Relaxed structures: amorphous Si31Al5Te64 oxide

A learned potential made each cell by melting and quenching, and DFT then relaxed it at 0 K.

A cell of the glass, with its volume free (Al2O65Si10Te21), relaxed in r2SCAN+rVV10:
98
Lattice="11.4279 0 0 0 11.4279 0 0 0 11.4279" pbc="T T T"
Te 10.443 2.69 0.228
Te 6.596 3.173 0.243
O 5.038 11.187 0.197
Si 2.495 2.434 0.517
O 0.93 2.792 0.6
O 1.103 9.542 0.595
Al 9.851 6.585 0.914
O 10.358 0.968 1.05
O 2.82 1.01 1.217
O 3.322 3.662 1.197
O 4.088 6.162 1.334
O 5.848 2.038 1.514
O 9.296 9.943 1.543
O 8.32 6.197 1.677
Te 4.613 0.343 2.034
O 10.053 3.536 1.963
O 3.628 9.957 2.089
Si 3.387 4.941 2.188
O 11.01 6.732 2.197
Te 1.757 9.795 2.324
O 6.279 10.606 2.329
Te 8.995 0.132 2.475
O 1.88 5.361 2.617
O 1.928 7.946 2.741
O 6.676 8.088 2.905
Si 0.948 6.648 3.009
Te 8.037 6.779 3.42
O 10.635 11.149 3.392
O 4.315 4.614 3.459
O 6.848 5.331 3.628
Te 10.687 3.438 3.776
O 0.481 1.993 3.863
O 8.24 10.407 4.018
Te 6.496 9.636 4.066
O 9.278 2.334 4.324
Si 5.541 4.817 4.512
O 0.674 6.532 4.611
O 4.257 11.041 4.773
O 9.505 5.489 4.928
O 1.604 11.324 4.91
Te 11.198 0.436 5.084
O 5.978 3.468 5.276
O 7.424 8.34 5.488
O 5.212 5.992 5.577
O 3.349 2.096 5.7
O 10.847 9.936 5.696
Te 7.225 1.826 5.76
Te 3.155 0.147 6.097
Te 10.787 6.284 6.05
O 3.006 4.682 6.278
Te 3.362 6.553 6.338
O 0.189 4.608 6.411
O 8.6 0.725 6.71
Si 3.068 3.182 6.867
Te 7.703 5.034 6.916
O 2.634 9.365 6.869
O 5.927 1.201 7.034
O 7.939 3.119 7.007
Si 7.445 8.771 7.047
O 6.386 10.053 7.149
Si 10.429 9.766 7.246
O 1.673 6.825 7.442
O 10.477 2.557 7.478
O 1.615 2.757 7.487
O 8.928 9.245 7.517
Si 0.268 3.605 7.705
O 9.373 5.442 7.666
O 10.653 11.248 7.906
O 4.25 6.702 8.001
O 7.026 7.559 7.986
O 11.414 8.724 8.02
O 4.08 3.131 8.135
Te 9.524 1.237 8.426
Te 1.892 8.672 8.413
O 6.678 4.971 8.484
Te 6.214 11.336 8.579
Al 5.865 6.518 8.71
O 4.412 0.574 8.909
O 0.297 4.355 9.14
O 1.5 10.579 9.251
Si 4.264 2.149 9.402
O 5.47 9.68 9.5
Te 11.152 6.146 9.667
O 11.047 1.399 9.839
O 5.689 2.494 10.119
O 3.009 2.337 10.395
O 5.557 6.641 10.431
O 10.322 10.318 10.47
O 1.186 6.689 10.623
Te 0.583 11.219 10.742
Te 3.702 6.616 10.921
O 7.713 9.936 10.855
O 10.233 5.374 11.125
O 3.714 8.448 11.139
O 8.14 2.237 11.338
O 9.57 7.965 11.323
Te 5.756 9.405 11.354
Si 9.204 9.519 11.37

A cell of the glass, with its volume free (Al2O65Si10Te21), relaxed in r2SCAN+rVV10:
98
Lattice="11.509 0 0 0 11.509 0 0 0 11.509" pbc="T T T"
Si 1.121 10.081 0.171
O 3.743 1.991 0.296
O 2.7 5.539 0.478
O 8.074 7.978 0.452
O 2.063 11.362 0.486
Te 7.577 3.822 0.667
O 0.283 3.991 0.668
O 6.535 5.655 0.714
O 11.1 10.362 0.701
Te 10.06 0.494 0.961
O 1.672 8.759 0.981
O 8.518 10.966 1.148
Si 3.205 0.739 1.199
Te 9.756 7.859 1.257
Te 6.435 11.037 1.493
O 4.452 11.316 1.638
O 9.704 6.008 1.661
O 9.631 3.205 1.951
O 3.875 7.632 2.084
Te 3.58 5.565 2.25
Te 10.863 4.475 2.391
O 2.468 1.332 2.499
O 6.815 1.115 2.575
O 10.435 0.343 2.79
O 2.577 3.94 2.824
Te 2.209 8.329 2.789
O 1.959 6.416 3.018
O 0.114 8.164 3.08
Si 2.035 2.571 3.444
O 0.416 2.697 3.56
O 7.323 3.595 3.562
Te 5.721 2.271 3.734
O 4.538 5.339 4.333
O 4.776 0.63 4.438
O 9.701 4.709 4.439
Te 10.347 1.418 4.463
O 9.64 9.232 4.54
Si 11.022 8.416 4.568
O 7.085 9.918 4.635
O 0.242 0.221 4.886
O 2.669 2.189 4.899
Te 5.309 9.108 5.019
O 8.977 0.199 5.155
Te 7.994 3.717 5.348
O 6.321 7.497 5.3
Si 3.507 0.887 5.417
O 10.736 7.03 5.356
O 0.71 9.19 5.371
Si 8.535 10.143 5.351
O 2.644 11.005 5.42
O 6.432 2.305 5.477
Te 11.261 5.227 5.649
O 3.871 7.732 5.742
Si 1.089 10.716 5.808
Te 5.058 6.112 5.922
O 6.974 5.123 5.994
O 10.792 2.117 6.522
O 1.432 6.069 6.672
O 5.294 9.873 6.739
O 3.927 1.245 6.919
O 8.54 9.851 6.916
O 10.108 5.074 7.078
O 0.818 10.798 7.371
Te 1.79 7.607 7.644
Te 10.078 0.979 7.873
Si 5.372 9.797 8.372
Si 4.001 0.979 8.497
O 8.943 2.302 8.626
Al 8.343 9.828 8.633
O 0.205 7.424 8.684
O 5.178 11.373 8.776
Te 9.325 4.654 8.94
O 4.137 8.889 8.938
O 6.747 9.192 8.899
O 2.733 6.657 8.962
Al 1.138 11.272 9.017
O 4.485 2.415 9.142
O 2.662 0.509 9.161
O 11.35 0.948 9.267
O 9.374 6.553 9.259
O 9.722 9.123 9.362
O 11.037 4.192 9.519
O 8.407 11.359 9.549
Si 10.427 7.739 9.596
Te 7.291 1.332 9.933
O 4.983 6.225 9.976
O 2.092 3.52 10.115
O 1.133 9.875 10.093
Te 3.832 7.655 10.43
Te 4.078 3.466 10.662
Te 1.023 4.95 10.736
Te 6.811 6.88 10.797
O 6.18 3.233 10.948
O 8.643 4.691 10.903
O 10.845 7.555 11.201
O 6.245 0.291 11.3
O 8.372 2.008 11.347
O 5.569 8.238 11.333

A cell of the glass, with its volume free (Al2O65Si10Te21), relaxed in r2SCAN+rVV10:
98
Lattice="11.3542 0 0 0 11.3542 0 0 0 11.3542" pbc="T T T"
Te 5.888 0.042 0.044
O 9.542 4.457 0.193
Te 0.221 3.911 0.274
O 9.507 1.931 0.354
Te 6.897 8.015 0.407
Te 3.934 3.835 0.836
O 0.234 8.226 0.823
O 0.465 5.632 0.903
Si 9.825 0.48 0.953
Te 1.381 9.862 0.989
O 5.104 7.631 1.061
O 3.029 11.352 1.243
O 9.454 6.882 1.42
O 7.441 3.27 1.679
O 11.23 0.722 1.771
O 3.55 5.518 1.829
O 2.409 8.587 1.998
O 7.14 9.189 2.038
O 8.68 11.291 1.968
O 3.335 2.663 2.253
Si 4.667 6.612 2.254
Te 7.802 5.119 2.667
Si 8.34 9.932 2.84
Te 3.554 0.732 2.868
O 5.985 5.808 2.872
O 9.739 9.124 3.022
Si 0.284 1.226 3.25
O 0.157 2.842 3.199
Te 10.288 7.229 3.164
O 4.106 7.511 3.51
Si 2.955 8.68 3.535
O 1.818 0.797 3.629
O 10.299 5.075 3.643
O 8.51 6.876 3.802
O 3.561 10.155 3.76
O 7.491 4.107 4.259
O 7.784 10.297 4.331
O 10.714 0.563 4.354
Si 11.107 3.904 4.376
O 1.825 8.271 4.682
Te 6.607 0.32 5.141
O 1.125 4.309 5.135
O 8.096 1.406 5.249
O 3.443 5.452 5.23
O 10.174 3.119 5.492
Al 9.791 1.365 5.554
O 10.744 7.615 5.569
O 3.388 2.921 5.706
Te 4.92 6.467 5.837
Si 2.524 4.281 5.94
O 4.068 0.491 6.107
Si 0.931 7.951 6.056
O 5.939 2.148 6.206
Te 7.663 4.089 6.161
Te 8.753 7.74 6.298
O 4.291 9.047 6.31
Te 2.475 10.731 6.297
O 5.946 4.893 6.391
O 8.605 5.78 6.476
Si 4.376 2.01 6.602
O 1.338 0.913 6.769
O 6.694 10.667 6.794
O 1.495 6.686 6.889
O 6.602 7.817 6.957
O 1.009 9.254 7.038
O 10.051 0.735 7.133
O 2.376 4.407 7.533
O 4.293 6.464 7.644
Te 5.565 9.266 7.649
Si 0.113 0.84 7.86
O 9.276 8.019 8.019
Te 10.869 3.976 8.149
O 4.176 2.102 8.23
O 2.862 10.654 8.167
O 9.118 3.713 8.594
Te 2.519 6.27 8.568
O 0.197 2.261 8.693
O 2.709 8.109 8.885
O 0.306 10.981 8.907
Al 1.561 9.487 8.96
Te 6.016 5.565 9.535
Te 9.832 9.788 9.523
O 11.346 8.656 9.565
Te 3.411 1.105 9.671
O 0.254 4.621 9.802
O 6.182 7.414 9.838
O 4.768 11.11 9.807
O 4.248 5.346 10.086
O 7.31 0.861 10.648
O 2.142 9.887 10.674
O 9.097 8.468 10.764
O 6.532 9.632 10.835
O 4.545 1.961 10.949
Te 8.102 3.22 11.221
O 6.842 5.104 11.18
Te 10.539 7.048 11.17
O 10.278 10.756 11.186
O 2.297 3.716 11.298

A cell of the glass, with its volume free (O66Si11Te22), relaxed in r2SCAN+rVV10:
99
Lattice="11.2692 0 0 0 11.2692 0 0 0 11.2692" pbc="T T T"
Te 8.037 10.667 0.2
O 0.388 3.903 0.562
O 5.28 7.123 0.645
Te 6.458 3.148 0.763
O 6.451 0.432 0.904
O 1.802 0.682 0.879
O 9.151 1.067 0.979
Te 2.113 3.42 0.957
O 3.018 5.198 1.083
O 0.761 6.849 1.118
Te 2.657 7.072 1.099
O 6.592 4.978 1.396
Te 4.617 11.084 1.47
O 5.07 2.714 1.844
O 9.84 8.309 1.768
O 5.378 9.404 1.904
Si 5.906 6.323 1.956
Te 10.369 6.604 2.101
Te 1.049 10.547 2.184
O 2.764 9.855 2.277
Si 9.315 1.51 2.51
O 7.102 7.312 2.513
O 2.014 3.257 2.833
O 10.842 1.819 2.943
O 8.442 2.873 2.869
O 4.803 6.194 3.129
Te 6.814 9.013 3.305
O 8.711 0.288 3.467
O 1.627 0.521 3.597
O 0.687 9.078 3.703
O 4.987 0.274 3.753
O 11.178 6.542 3.826
Te 0.955 2.197 4.303
O 6.615 4.068 4.269
Te 4.752 3.248 4.361
Si 8.101 3.442 4.375
O 5.344 8.608 4.417
O 2.785 7.295 4.467
O 8.093 8.258 4.72
O 9.239 4.504 4.882
Te 3.575 11.129 4.917
Te 1.001 7.881 5.05
Te 4.565 6.873 5.084
Te 7.826 0.339 5.18
O 3.001 1.679 5.27
O 8.392 2.159 5.381
O 4.029 4.619 5.365
O 11.17 1.227 5.746
O 5.598 2.15 5.724
O 0.538 4.771 6.122
O 1.618 9.43 6.142
O 9.045 10.552 6.083
Te 10.07 5.397 6.375
O 7.464 6.558 6.641
Te 8.347 8.45 6.578
O 4.649 11.05 6.565
O 4.163 8.245 6.73
O 6.865 3.986 7.048
O 6.782 9.297 7.084
Si 6.11 2.571 7.2
Si 11.209 1.231 7.362
Si 6.702 5.493 7.607
O 7.182 1.446 7.685
O 5.117 5.75 7.712
Si 1.399 9.746 7.701
Te 1.855 4.226 7.754
O 9.562 4.231 7.77
Te 4.828 9.591 7.824
O 0.772 11.216 7.874
O 0.683 2.532 8.011
O 9.757 1.159 8.097
O 2.654 6.17 8.079
O 4.832 2.582 8.167
O 0.349 8.69 8.36
O 2.829 9.792 8.486
Si 8.359 1.469 8.844
O 0.552 5.004 8.91
O 9.337 7.37 8.905
O 7.336 5.527 9.08
Te 4.041 6.089 9.357
O 5.252 7.69 9.435
O 2.874 3.656 9.48
O 8.463 2.87 9.637
Te 10.353 3.779 9.647
Si 4.224 2.732 9.655
Si 8.493 6.36 9.821
O 7.795 0.346 9.869
Te 10.891 8.526 10.145
O 9.707 9.943 10.133
O 3.914 1.356 10.394
Te 2.333 11.197 10.412
O 5.331 3.595 10.518
O 9.529 5.282 10.522
O 2.693 7.239 10.505
O 6.556 9.485 10.687
Si 6.199 7.934 10.778
O 7.64 7.167 10.943
O 1.088 9.656 10.979
O 3.804 10.177 11.085

A cell of the glass, with its volume free (Al2O65Si10Te21), relaxed in r2SCAN+rVV10:
98
Lattice="11.2792 0 0 0 11.2792 0 0 0 11.2792" pbc="T T T"
Al 4.874 4.443 0.008
O 0.911 5.87 0.219
O 5.615 6.058 0.236
Si 6.42 7.407 0.15
O 2.859 7.881 0.242
O 1.358 10.489 0.633
Te 4.763 1.26 0.825
Te 10.785 10.051 0.806
O 5.503 8.577 0.936
Te 9.517 2.401 0.971
O 7.826 7.337 1.021
Te 9.305 6.087 1.122
O 10.374 0.675 1.258
O 8.383 4.522 1.275
O 7.768 1.597 1.821
O 4.607 4.291 1.838
Te 3.79 8.559 1.754
O 3.192 1.444 2.009
Te 1.586 5.462 2.207
O 1.045 7.339 2.394
O 11.165 4.757 2.54
O 3.819 6.897 2.575
Te 5.649 5.5 2.826
O 0.315 9.732 3.295
O 7 10.545 3.306
Si 2.737 1.76 3.533
O 1.49 2.774 3.495
Te 8.223 0.983 3.579
O 6.516 3.956 3.631
Si 0.384 8.177 3.655
O 8.507 5.644 3.888
O 8.932 2.936 3.992
O 10.228 7.518 4.025
O 5.045 8.695 4.123
O 2.313 0.329 4.182
O 1.839 5.286 4.204
O 7.734 8.164 4.271
O 4.004 2.391 4.371
Si 7.952 4.159 4.373
O 4.92 5.722 4.613
Si 8.843 7.044 4.678
O 6.839 1.445 4.764
Te 0.533 4.018 4.768
O 1.4 7.903 4.901
Te 6.716 9.626 4.939
O 11.018 0.921 5.405
Te 4.27 7.419 5.385
Te 1.054 10.853 5.382
O 8.726 10.55 5.707
Te 5.167 2.184 5.85
O 7.708 4.323 5.987
O 11.273 5.664 6.068
O 4.819 0.379 6.16
O 1.694 3.39 6.172
O 8.754 6.721 6.251
O 5.818 7.591 6.373
Te 0.894 7.212 6.67
O 10.976 8.708 6.671
O 3.344 9.272 6.668
Te 9.31 0.677 6.77
O 2.063 0.402 6.924
Si 8.097 5.477 7.091
O 3.882 2.667 7.402
Si 2.587 3.631 7.491
O 2.988 5.211 7.637
Te 3.563 10.786 7.696
O 10.641 11.095 7.81
O 9.196 4.625 8.017
O 6.273 9.399 8.044
O 6.972 6.003 8.061
O 7.929 0.326 8.237
Al 6.063 7.522 8.237
O 10.72 6.944 8.378
O 8.879 8.984 8.506
O 4.442 7.135 8.705
Te 10.752 9.353 8.69
O 1.608 3.319 8.793
Si 3.334 6.065 9.023
Te 10.545 5.279 9.177
Te 7.463 10.02 9.336
O 2.25 10.153 9.311
O 1.939 6.874 9.388
Te 7.028 2.413 9.595
O 6.774 7.941 9.952
O 3.597 4.969 10.178
O 6.031 0.974 10.272
O 1.714 1.224 10.294
O 10.138 10.483 10.345
O 9.295 5.929 10.447
O 8.658 2.057 10.56
Te 1.645 3.058 10.684
O 6.415 3.723 10.723
Si 2.266 11.026 10.662
O 11.037 3.068 10.808
Si 1.449 7.296 10.892
O 0.201 8.311 10.962
O 4.079 2.677 11.117
O 3.81 11.099 11.255

A cell of the glass, with its volume free (Al2O65Si10Te21), relaxed in r2SCAN+rVV10:
98
Lattice="11.3518 0 0 0 11.3518 0 0 0 11.3518" pbc="T T T"
O 3.095 10.376 0.012
O 0.004 0.191 0.094
Si 1.628 7.474 0.108
O 7.921 3.399 0.275
Si 10.495 5.979 0.362
Te 7.228 9.925 0.407
O 5.005 1.693 0.646
O 2.357 2.765 0.79
O 6.981 5.86 0.93
O 0.339 6.924 0.876
Si 3.883 9.229 0.898
O 9.617 9.149 1.052
O 2.729 8.079 1.156
Te 4.854 5.623 1.347
O 9.473 5.767 1.595
Te 8.052 4.509 1.879
O 6.752 -0.001 1.972
O 2.908 5.395 1.97
O 9.767 3.207 2.097
O 4.613 9.825 2.128
Te 6.095 1.808 2.211
O 5.359 4.08 2.24
O 0.459 9.305 2.515
Te 2.394 1.36 2.785
O 0.444 1.589 2.771
O 5.065 6.823 2.888
Te 10.046 8.807 2.916
O 0.508 4.472 2.959
O 6.798 8.888 3.327
O 4.858 1.025 3.354
Al 5.793 10.453 3.437
O 9.468 10.434 3.526
Te 2.153 5.008 3.635
Te 10.672 2.877 3.699
O 2.721 2.983 3.702
O 1.142 6.928 3.69
Si 6.269 7.46 3.786
Te 1.917 8.639 3.786
O 7.475 6.32 3.889
O 9.036 1.629 3.978
O 2.305 0.256 4.274
O 6.923 11.343 4.69
O 4.635 9.933 4.755
O 9.303 4.592 4.901
O 0.774 9.425 5.129
Te 8.683 0.235 5.172
O 6.433 4.127 5.29
O 2.988 7.749 5.349
O 5.76 7.466 5.372
Te 7.924 5.537 5.6
O 9.217 7.539 5.637
Al 1.406 11.018 5.61
Te 4.865 3.437 6.096
Te 4.423 8.688 6.078
O 0.367 0.926 6.253
O 1.459 3.787 6.455
O 8.283 1.673 6.615
Te 0.535 5.773 6.829
O 2.683 10.601 6.765
O 5.7 2.178 7.24
Te 9.585 8.372 7.244
O 4.569 4.728 7.393
Te 0.669 2.422 7.521
Si 7.157 1.603 7.747
O 2.539 1.762 7.7
O 2.196 6.37 7.666
O 11.203 7.578 7.685
Si 2.879 0.201 8.031
O 6.913 0.007 8.096
O 11.028 4.839 8.12
O 8.388 7.165 8.143
O 4.36 0.055 8.671
O 5.672 9.077 8.746
Te 3.17 5.352 8.99
Si 5.778 10.695 9.018
O 7.46 2.375 9.14
O 4.604 6.653 9.091
O 3.144 8.871 9.216
O 1.769 11.085 9.173
O 8.3 4.845 9.458
Si 4.567 8.202 9.572
O 1.265 2.807 9.717
O 9.868 2.608 9.987
Si 8.399 3.344 10.047
Te 7.883 6.747 9.961
Si 2.198 9.859 10.113
O 7.98 8.851 10.252
O 2.324 6.422 10.467
O 9.679 6.837 10.573
O 1.051 8.831 10.65
O 6.043 10.903 10.601
O 4.353 4.151 10.692
Te 3.636 2.421 10.842
Te 10.203 10.274 10.862
O 11.149 4.663 11.09
Te 0.061 2.764 11.176
O 4.88 8.412 11.167
O 8.574 11.239 11.285
